Relaxed surfaces of PdSe (P42/m)

Miller indices refer to the conventional cell with roughly a = 6.8 Å, c = 7.0 Å. A slab's termination, or an adsorbate's site, needn't be the most stable one. Unless it was free, the lattice is the bulk crystal's, which may come from another functional.

A (100) slab (16 Pd and 16 Se atoms), relaxed in r2SCAN with the first 16 atoms held:
32
Lattice="6.7894 0 0 0 6.9598 0 0 0 27.5339" pbc="T T F"
Se 4.88 1.5 6.235
Se 4.88 5.46 6.235
Pd 3.389 0 7.505
Pd 5.157 3.48 7.599
Pd 0.027 1.358 7.724
Pd 0.027 5.602 7.724
Se 2.118 1.542 8.958
Se 2.118 5.418 8.958
Se 5.476 1.886 9.743
Pd 3.476 3.48 9.679
Se 5.476 5.074 9.743
Pd 1.764 0 10.834
Pd 0 3.48 11.049
Pd 5.025 0 11.264
Se 1.314 1.886 12.354
Se 1.314 5.074 12.354
Pd 3.18 3.48 12.637
Se 4.69 1.591 13.136
Se 4.69 5.369 13.136
Pd 0 1.78 14.443
Pd 0 5.18 14.443
Pd 3.366 0 14.46
Se 2.076 1.619 15.765
Se 2.076 5.341 15.765
Pd 3.593 3.48 16.128
Se 5.405 1.847 16.488
Se 5.405 5.113 16.488
Pd 1.729 0 17.597
Pd 6.617 3.48 17.845
Pd 5.894 0 18.082
Se 0.658 1.597 19.154
Se 0.658 5.363 19.154

A (100) slab (16 Pd and 16 Se atoms), relaxed in r2SCAN with the first 16 atoms held:
32
Lattice="6.7894 0 0 0 6.9598 0 0 0 27.5339" pbc="T T F"
Se 0.668 1.597 5.884
Se 0.668 5.362 5.884
Pd 5.899 0 6.948
Pd 6.625 3.48 7.191
Pd 1.738 0 7.439
Se 5.41 1.846 8.544
Se 5.41 5.114 8.544
Pd 3.596 3.48 8.919
Se 2.088 1.609 9.279
Se 2.088 5.351 9.279
Pd 3.395 0 10.59
Pd 0 1.74 10.59
Pd 0 5.22 10.59
Se 4.7 1.594 11.904
Se 4.7 5.366 11.904
Pd 3.18 3.48 12.354
Se 1.325 1.874 12.677
Se 1.325 5.086 12.677
Pd 4.998 0 13.782
Pd 0.041 3.48 14.007
Pd 1.831 0 14.216
Se 5.425 1.917 15.249
Se 5.425 5.043 15.249
Pd 3.422 3.48 15.342
Se 2.079 1.546 16.092
Se 2.079 5.414 16.092
Pd 6.755 1.354 17.282
Pd 6.755 5.606 17.282
Pd 5.106 3.48 17.42
Pd 3.346 0 17.541
Se 4.84 1.504 18.788
Se 4.84 5.456 18.788

A (100) slab with S added as an adsorbate (16 Pd, 1 S and 16 Se atoms), relaxed in r2SCAN with the first 16 atoms held:
33
Lattice="6.7894 0 0 0 6.9598 0 0 0 27.5339" pbc="T T F"
Se 0.668 1.597 5.884
Se 0.668 5.362 5.884
Pd 5.899 0 6.948
Pd 6.625 3.48 7.191
Pd 1.738 0 7.439
Se 5.41 1.846 8.544
Se 5.41 5.114 8.544
Pd 3.596 3.48 8.919
Se 2.088 1.609 9.279
Se 2.088 5.351 9.279
Pd 3.395 0 10.59
Pd 0 1.74 10.59
Pd 0 5.22 10.59
Se 4.7 1.594 11.904
Se 4.7 5.366 11.904
Pd 3.18 3.48 12.354
Se 1.324 1.876 12.676
Se 1.323 5.083 12.675
Pd 4.98 0 13.787
Pd 0.03 3.48 13.988
Pd 1.772 0 14.226
Se 5.407 1.932 15.248
Se 5.406 5.027 15.247
Pd 3.414 3.479 15.312
Se 2.054 1.582 16.068
Se 2.053 5.376 16.067
Pd 6.708 1.368 17.331
Pd 6.707 5.589 17.331
Pd 5.054 3.478 17.452
Pd 3.351 6.958 17.57
S 1.174 6.958 18.713
Se 4.781 1.581 18.854
Se 4.78 5.375 18.854

A (100) slab with S added as an adsorbate (16 Pd, 1 S and 16 Se atoms), relaxed in r2SCAN with the first 16 atoms held:
33
Lattice="6.7894 0 0 0 6.9598 0 0 0 27.5339" pbc="T T F"
Se 0.668 1.597 5.884
Se 0.668 5.362 5.884
Pd 5.899 0 6.948
Pd 6.625 3.48 7.191
Pd 1.738 0 7.439
Se 5.41 1.846 8.544
Se 5.41 5.114 8.544
Pd 3.596 3.48 8.919
Se 2.088 1.609 9.279
Se 2.088 5.351 9.279
Pd 3.395 0 10.59
Pd 0 1.74 10.59
Pd 0 5.22 10.59
Se 4.7 1.594 11.904
Se 4.7 5.366 11.904
Pd 3.18 3.48 12.354
Se 1.316 1.884 12.699
Se 1.332 5.1 12.706
Pd 4.975 6.957 13.755
Pd 0.021 3.49 14.01
Pd 1.826 0.028 14.26
Se 5.433 1.864 15.224
Se 5.483 5.115 15.257
Pd 3.637 3.494 15.617
Se 2.217 5.409 16.141
Se 2.064 1.621 16.159
Pd 6.646 2.077 17.345
Pd 0.059 5.015 17.316
Pd 3.483 0.118 17.55
Pd 3.23 3.985 18.399
Se 4.581 1.975 18.75
S 1.023 3.441 18.795
Se 5.001 5.553 18.77

A (100) slab (16 Pd and 16 Se atoms), relaxed in HSE06+D4 with the first 16 atoms held:
32
Lattice="6.7894 0 0 0 6.9598 0 0 0 27.5339" pbc="T T F"
Se 0.668 1.597 5.884
Se 0.668 5.362 5.884
Pd 5.899 0 6.948
Pd 6.625 3.48 7.191
Pd 1.738 0 7.439
Se 5.41 1.846 8.544
Se 5.41 5.114 8.544
Pd 3.596 3.48 8.919
Se 2.088 1.609 9.279
Se 2.088 5.351 9.279
Pd 3.395 0 10.59
Pd 0 1.74 10.59
Pd 0 5.22 10.59
Se 4.7 1.594 11.904
Se 4.7 5.366 11.904
Pd 3.18 3.48 12.354
Se 1.332 1.894 12.623
Se 1.332 5.066 12.623
Pd 5.064 0 13.739
Pd 0.051 3.48 13.937
Pd 1.809 0 14.105
Se 5.449 1.932 15.169
Se 5.449 5.028 15.169
Pd 3.472 3.48 15.268
Se 2.129 1.544 15.94
Se 2.129 5.416 15.94
Pd 0.035 1.362 17.14
Pd 0.035 5.598 17.14
Pd 3.395 0 17.342
Pd 5.186 3.48 17.306
Se 4.906 1.459 18.595
Se 4.906 5.501 18.595

A (100) slab with S added as an adsorbate (16 Pd, 1 S and 16 Se atoms), relaxed in HSE06+D4 with the first 16 atoms held:
33
Lattice="6.7894 0 0 0 6.9598 0 0 0 27.5339" pbc="T T F"
Se 0.668 1.597 5.884
Se 0.668 5.362 5.884
Pd 5.899 0 6.948
Pd 6.625 3.48 7.191
Pd 1.738 0 7.439
Se 5.41 1.846 8.544
Se 5.41 5.114 8.544
Pd 3.596 3.48 8.919
Se 2.088 1.609 9.279
Se 2.088 5.351 9.279
Pd 3.395 0 10.59
Pd 0 1.74 10.59
Pd 0 5.22 10.59
Se 4.7 1.594 11.904
Se 4.7 5.366 11.904
Pd 3.18 3.48 12.354
Se 1.336 1.892 12.631
Se 1.336 5.068 12.631
Pd 5.022 0 13.744
Pd 0.034 3.48 13.918
Pd 1.768 0 14.135
Se 5.417 1.951 15.169
Se 5.417 5.009 15.168
Pd 3.449 3.48 15.251
Se 2.096 1.573 15.942
Se 2.095 5.386 15.942
Pd 6.771 1.374 17.182
Pd 6.77 5.585 17.182
Pd 5.133 3.479 17.338
Pd 3.394 -0.001 17.384
S 1.255 -0.001 18.514
Se 4.848 1.55 18.68
Se 4.847 5.408 18.68
